Relaxed surfaces of CsMgCl3 (Pm-3m)

Miller indices refer to the conventional cell with roughly a = 5.0 Å. A slab's termination, or an adsorbate's site, needn't be the most stable one. Unless it was free, the lattice is the bulk crystal's, which may come from another functional.

A (211) slab (18 Cl, 6 Cs and 6 Mg atoms), relaxed in r2SCAN+rVV10:
30
Lattice="7.1212 0 0 0 8.7216 0 0 0 28.7142" pbc="T T F"
Cl 6.998 8.367 7.667
Cs 7.002 2.815 9.008
Cl 3.442 2.804 9.281
Mg 7.001 7.168 9.559
Cl 1.695 5.791 10.109
Cl 5.188 5.79 10.111
Cs 3.442 0.022 11.219
Mg 3.443 4.244 11.159
Cl 7.003 0.063 11.312
Cl 1.633 2.921 12.336
Cl 5.252 2.921 12.336
Cl 3.442 5.822 13.223
Cs 7.003 5.791 13.346
Mg 7.002 1.511 13.416
Cl 1.662 0 14.357
Cl 5.222 0 14.357
Mg 3.442 7.211 15.298
Cs 3.442 2.931 15.368
Cl 7.003 2.9 15.491
Cl 1.691 5.801 16.378
Cl 5.193 5.801 16.378
Cl 3.442 8.658 17.403
Cs 7.003 8.699 17.495
Mg 7.003 4.478 17.555
Cl 1.628 2.932 18.603
Cl 5.256 2.931 18.605
Mg 3.441 1.554 19.156
Cl 7.002 5.918 19.433
Cs 3.442 5.907 19.706
Cl 3.437 0.354 21.047

A (210) slab (36 Cl, 12 Cs and 12 Mg atoms), relaxed in r2SCAN+rVV10:
60
Lattice="10.0709 0 0 0 11.2596 0 0 0 29.8915" pbc="T T F"
Cl 2.399 0.72 8.08
Cs 9.992 6.645 8.216
Cl 9.455 10.184 8.603
Cl 5.296 10.234 8.901
Cl 2.426 4.6 9.288
Cl 7.656 4.39 9.355
Mg 2.929 10.269 9.468
Mg 7.475 9.934 9.686
Cl 2.454 8.063 10.142
Cs 4.934 2.433 10.156
Cs 0.106 2.212 10.272
Cl 7.532 7.752 10.463
Mg 2.539 5.571 11.444
Mg 7.536 5.468 11.493
Cl 2.605 0.004 11.623
Cl 7.523 0.105 11.553
Cl 5.019 5.631 11.58
Cl 0.025 5.673 11.599
Cl 2.528 3.354 12.685
Cs 0.028 9.003 12.662
Cs 5.047 8.955 12.723
Cl 7.565 3.339 12.759
Cl 2.537 6.805 13.714
Cl 0.017 1.102 13.792
Cl 5.06 1.116 13.846
Cl 7.559 6.735 13.795
Mg 2.553 1.185 13.885
Mg 7.562 1.155 13.908
Cs 0.012 4.503 14.944
Cs 5.047 4.504 14.948
Cl 7.573 10.119 14.913
Cl 2.537 10.148 14.979
Mg 7.588 7.823 16.007
Cl 0.024 7.892 16.045
Mg 2.527 7.853 15.984
Cl 2.523 2.272 16.097
Cl 5.053 7.906 16.1
Cl 7.572 2.202 16.177
Cl 2.53 5.669 17.133
Cs 5.064 0.004 17.23
Cs 0.012 0.052 17.168
Cl 7.563 5.654 17.207
Cl 5.06 3.334 18.293
Cl 10.055 3.377 18.311
Cl 2.488 8.903 18.338
Cl 7.64 9.004 18.269
Mg 7.575 3.436 18.447
Mg 2.501 3.54 18.399
Cl 2.497 1.256 19.428
Cs 5.141 6.796 19.62
Cl 7.489 0.944 19.749
Cs 9.97 6.575 19.735
Mg 2.44 10.333 20.206
Mg 7.965 9.998 20.424
Cl 2.621 4.618 20.536
Cl 7.461 4.408 20.603
Cl 0.26 10.033 20.991
Cl 4.419 10.083 21.288
Cs 4.957 2.363 21.675
Cl 7.435 8.287 21.812

A (100) slab (9 Cl, 3 Cs and 3 Mg atoms), relaxed in r2SCAN+rVV10 with the first 5 atoms held:
15
Lattice="5.0354 0 0 0 5.0354 0 0 0 28.9686" pbc="T T F"
Cs 0 0 13.225
Cl 2.518 2.518 13.225
Cl 2.518 0 15.743
Cl 0 2.518 15.743
Mg 2.518 2.518 15.743
Cl 2.518 2.518 8.181
Cs 0 0 8.287
Cl 2.518 0 10.713
Cl 0 2.518 10.713
Mg 2.518 2.518 10.652
Cl 2.518 2.518 18.26
Cs 0 0 18.375
Mg 2.518 2.518 20.682
Cl 2.518 0 20.939
Cl 0 2.518 20.939

A (310) slab (42 Cl, 14 Cs and 14 Mg atoms), relaxed in r2SCAN+rVV10 with the first 26 atoms held:
70
Lattice="10.0709 0 0 0 15.9234 0 0 0 27.5264" pbc="T T F"
Cl 0 4.777 12.171
Mg 2.518 4.777 12.171
Cl 5.035 4.777 12.171
Mg 7.553 4.777 12.171
Cs 0 12.739 12.171
Cs 5.035 12.739 12.171
Cl 2.518 2.389 12.967
Cl 7.553 2.389 12.967
Cl 2.518 10.35 12.967
Cl 7.553 10.35 12.967
Cl 0 0 13.763
Mg 2.518 0 13.763
Cl 5.035 0 13.763
Mg 7.553 0 13.763
Cs 0 7.962 13.763
Cs 5.035 7.962 13.763
Cl 2.518 5.573 14.559
Cl 7.553 5.573 14.559
Cl 2.518 13.535 14.559
Cl 7.553 13.535 14.559
Cs 0 3.185 15.356
Cs 5.035 3.185 15.356
Cl 0 11.146 15.356
Mg 2.518 11.146 15.356
Cl 5.035 11.146 15.356
Mg 7.553 11.146 15.356
Cl 2.518 0.428 8.034
Cl 2.518 8.585 8.215
Cl 5.315 14.387 8.769
Cl 9.792 14.387 8.769
Cs 0.116 6.327 9.03
Cs 4.919 6.327 9.03
Mg 2.518 14.336 9.103
Mg 7.553 13.94 9.305
Cl 7.553 11.615 9.486
Cl 2.518 12.023 9.649
Cl 2.518 4.047 9.836
Cl 7.553 4.024 9.814
Cs 0.073 1.647 10.403
Cs 4.963 1.647 10.403
Mg 2.518 9.537 10.37
Cl 5.087 9.5 10.532
Cl 10.019 9.5 10.532
Mg 7.553 9.574 10.76
Cl 7.553 7.186 11.209
Cl 2.518 15.126 11.398
Cl 7.553 15.155 11.375
Cl 2.518 7.193 11.467
Cl 7.553 0.797 16.129
Cl 7.553 8.73 16.059
Cl 2.518 0.769 16.152
Cl 2.518 8.738 16.317
Mg 2.518 6.349 16.766
Cl 0.052 6.423 16.995
Cl 4.984 6.423 16.995
Cs 5.108 14.276 17.123
Cs 9.998 14.276 17.123
Mg 7.553 6.386 17.157
Cl 2.518 11.9 17.712
Cl 7.553 11.876 17.691
Cl 7.553 3.901 17.877
Cl 2.518 4.308 18.04
Mg 2.518 1.984 18.221
Mg 7.553 1.587 18.423
Cs 5.152 9.597 18.497
Cs 9.955 9.597 18.497
Cl 0.279 1.537 18.757
Cl 4.756 1.537 18.757
Cl 7.553 7.339 19.311
Cl 7.553 15.496 19.493

A (100) slab (18 Cl, 6 Cs and 6 Mg atoms), relaxed in r2SCAN+rVV10:
30
Lattice="7.1212 0 0 0 7.1212 0 0 0 31.4863" pbc="T T F"
Cl 3.561 0 8.121
Cs 0 0 8.21
Mg 3.561 0 10.476
Cl 1.718 1.825 10.609
Cl 5.403 1.825 10.609
Cl 1.718 5.296 10.609
Cl 5.403 5.296 10.609
Mg 0 3.561 10.976
Cl 3.561 0 13.112
Cs 0 0 13.191
Cs 3.561 3.561 13.151
Cl 0 3.561 13.345
Mg 3.561 0 15.622
Cl 1.78 1.78 15.743
Cl 5.341 1.78 15.743
Cl 1.78 5.341 15.743
Cl 5.341 5.341 15.743
Mg 0 3.561 15.864
Cl 3.561 0 18.141
Cs 0 0 18.335
Cs 3.561 3.561 18.296
Cl 0 3.561 18.374
Mg 3.561 0 20.51
Cl 1.842 1.735 20.877
Cl 5.279 1.735 20.877
Cl 1.842 5.386 20.877
Cl 5.279 5.386 20.877
Mg 0 3.561 21.01
Cs 3.561 3.561 23.276
Cl 0 3.561 23.365

A (100) slab (12 Cl, 4 Cs and 4 Mg atoms), relaxed in r2SCAN+rVV10 with the first 5 atoms held:
20
Lattice="5.0354 0 0 0 5.0354 0 0 0 34.004" pbc="T T F"
Cl 2.518 0 15.743
Cl 0 2.518 15.743
Mg 2.518 2.518 15.743
Cs 0 0 18.261
Cl 2.518 2.518 18.261
Cl 2.518 2.518 8.18
Cs 0 0 8.287
Mg 2.518 2.518 10.649
Cl 2.518 0 10.715
Cl 0 2.518 10.715
Cs 0 0 13.24
Cl 2.518 2.518 13.214
Cl 2.518 0 20.799
Cl 0 2.518 20.799
Mg 2.518 2.518 20.766
Cl 2.518 2.518 23.292
Cs 0 0 23.422
Mg 2.518 2.518 25.713
Cl 2.518 0 25.974
Cl 0 2.518 25.974
